Relaxed surfaces of SnCa5Te6 (P-3m1)

Miller indices refer to the conventional cell with roughly a = 4.4 Å, c = 21.8 Å. A slab's termination, or an adsorbate's site, needn't be the most stable one. Unless it was free, the lattice is the bulk crystal's, which may come from another functional.

A (01-14) slab (20 Ca, 4 Sn and 24 Te atoms), relaxed in r2SCAN+rVV10:
48
Lattice="4.4878 0 0 0 26.9946 0 0 0 24.5905" pbc="T T F"
Te 2.244 6.818 7.443
Te 2.244 15.735 7.445
Te 2.244 20.204 7.445
Te 2.244 2.342 7.476
Te 2.244 11.267 7.461
Te 2.244 24.676 7.478
Ca 0 4.591 7.637
Ca 0 9.037 7.667
Ca 0 13.501 7.658
Ca 0 17.968 7.653
Ca 0 22.428 7.668
Sn 0 26.939 7.654
Sn 2.244 2.353 10.495
Ca 2.244 6.778 10.647
Ca 2.244 15.735 10.65
Ca 2.244 24.699 10.617
Te 0 26.971 10.627
Te 0 4.547 10.722
Ca 2.244 11.257 10.661
Ca 2.244 20.214 10.65
Te 0 9.004 10.779
Te 0 13.496 10.753
Te 0 17.973 10.75
Te 0 22.452 10.757
Te 2.244 11.257 13.834
Te 2.244 15.736 13.84
Te 2.244 20.213 13.837
Te 2.244 24.705 13.811
Te 2.244 2.168 13.869
Ca 0 13.496 13.94
Ca 0 17.974 13.941
Ca 0 22.453 13.93
Ca 0 26.931 13.943
Te 2.244 6.738 13.963
Ca 0 9.01 13.973
Sn 0 4.362 14.096
Sn 2.244 6.771 16.937
Ca 2.244 11.282 16.922
Ca 2.244 15.741 16.937
Ca 2.244 20.208 16.933
Ca 2.244 24.673 16.923
Ca 2.244 2.124 16.954
Te 0 4.373 17.114
Te 0 9.033 17.112
Te 0 13.506 17.146
Te 0 17.975 17.145
Te 0 22.442 17.13
Te 0 26.891 17.148

A (01-13) slab (30 Ca, 6 Sn and 36 Te atoms), relaxed in r2SCAN+rVV10:
72
Lattice="8.9756 0 0 -2.2439 24.9594 0 0 0 25.3292" pbc="T T F"
Sn -0.016 0.549 7.599
Te 6.779 2.435 7.745
Te 2.212 2.413 7.75
Ca 4.488 4.619 8.223
Ca 0.01 4.597 8.274
Te 2.258 6.812 8.363
Te 6.725 6.809 8.352
Ca 0.002 8.966 8.82
Ca 4.491 8.975 8.828
Te 2.244 11.187 8.942
Te 6.735 11.193 8.932
Ca 4.488 13.374 9.35
Ca 0.002 13.375 9.351
Te 2.244 15.606 9.448
Te 6.732 15.602 9.447
Ca -0.009 17.794 9.86
Ca 4.496 17.794 9.861
Te 2.243 20.018 9.959
Te 6.73 20.048 9.962
Ca 0.037 22.212 10.382
Ca 4.448 22.211 10.382
Te 6.73 24.476 10.449
Te 2.24 24.465 10.57
Sn 2.333 1.84 10.737
Sn 6.662 1.847 10.789
Te 4.489 4.042 11.238
Te -0.005 4.054 11.303
Ca 6.747 6.268 11.523
Ca 2.229 6.279 11.585
Te -0.014 8.522 11.882
Te 4.505 8.508 11.884
Ca 2.247 10.746 12.143
Ca 6.731 10.753 12.145
Te 0.002 12.978 12.41
Te 4.487 12.978 12.409
Ca 2.244 15.203 12.665
Ca 6.732 15.203 12.665
Te 0.001 17.428 12.92
Te 4.486 17.428 12.92
Ca 2.241 19.66 13.187
Ca 6.733 19.653 13.185
Te -0.018 21.898 13.445
Te 4.502 21.884 13.448
Ca 2.258 24.128 13.744
Ca 6.716 24.138 13.807
Te 6.736 1.392 14.026
Te 2.242 1.405 14.091
Sn 0.07 3.599 14.54
Sn 4.398 3.607 14.592
Te 2.247 5.941 14.76
Te 6.733 5.93 14.88
Ca 0.04 8.196 14.947
Ca 4.451 8.194 14.947
Te 2.245 10.388 15.37
Te 6.733 10.359 15.367
Ca -0.008 12.612 15.468
Ca 4.496 12.612 15.469
Te 2.244 14.8 15.882
Te 6.732 14.804 15.882
Ca 0 17.032 15.98
Ca 4.486 17.031 15.978
Te 2.244 19.219 16.388
Te 6.728 19.214 16.397
Ca -0.003 21.431 16.502
Ca 4.485 21.44 16.509
Te 2.23 23.595 16.966
Te 6.738 23.597 16.977
Ca 2.243 0.828 17.106
Ca 6.721 0.85 17.055
Te -0.047 3.011 17.585
Te 4.519 3.033 17.579
Sn 6.747 4.898 17.73

A (01-12) slab (15 Ca, 3 Sn and 18 Te atoms), relaxed in r2SCAN+rVV10:
36
Lattice="4.4878 0 0 0 23.3975 0 0 0 28.4788" pbc="T T F"
Te 2.244 2.635 7.31
Ca 0 4.597 8.144
Te 2.244 6.765 8.668
Ca 0 8.83 9.413
Sn 2.244 1.714 9.925
Te 2.244 10.99 9.895
Ca 0 13.064 10.667
Te 0 3.441 11.108
Te 2.244 15.235 11.141
Ca 2.244 5.761 11.692
Ca 0 17.322 11.907
Te 0 7.87 12.35
Te 2.244 19.505 12.389
Ca 2.244 10.013 12.986
Ca 0 21.58 13.176
Te 0 12.143 13.618
Te 2.244 0.354 13.769
Sn 0 2.582 14.239
Ca 2.244 14.281 14.239
Te 2.244 4.811 14.71
Te 0 16.42 14.861
Ca 0 6.982 15.303
Ca 2.244 18.549 15.493
Te 2.244 9.057 16.09
Te 0 20.693 16.129
Ca 0 11.241 16.572
Ca 2.244 22.801 16.786
Te 2.244 13.327 17.338
Te 0 1.724 17.371
Ca 0 15.498 17.812
Sn 2.244 3.45 18.553
Te 2.244 17.572 18.583
Ca 0 19.732 19.066
Te 2.244 21.797 19.811
Ca 0 0.568 20.335
Te 2.244 2.53 21.169
